Relaxed crystal structures

Li2PO2N (Aem2), relaxed in r2SCAN:
{"group": "Aem2", "cell": {"a": 5.403, "b": 9.183, "c": 4.715}, "sites": [["Li", "8d", 0.33, 0.0911, 0], ["P", "4c", 0.1577, 0.25, 0.4947], ["O", "8d", 0.3125, 0.1142, 0.4145], ["N", "4c", 0.1105, 0.25, 0.8367]]}

LiSiON (P42/m), relaxed in r2SCAN:
{"group": "P4_2/m", "cell": {"a": 7.465, "c": 2.924}, "sites": [["Li", "4j", 0.2467, 0.4504, 0], ["Si", "4j", 0.2325, 0.095, 0], ["O", "4j", 0.3955, 0.2337, 0], ["N", "4j", 0.0345, 0.2264, 0]]}

Li3P3O3N4 (P-6), relaxed in r2SCAN:
{"group": "P-6", "cell": {"a": 7.495, "c": 2.745}, "sites": [["Li", "3k", 0.3984, 0.4338, 0.5], ["P", "3j", 0.2435, 0.0328, 0], ["O", "3j", 0.3811, 0.2631, 0], ["N", "3k", 0.2698, 0.9248, 0.5], ["N", "1a", 0, 0, 0]]}
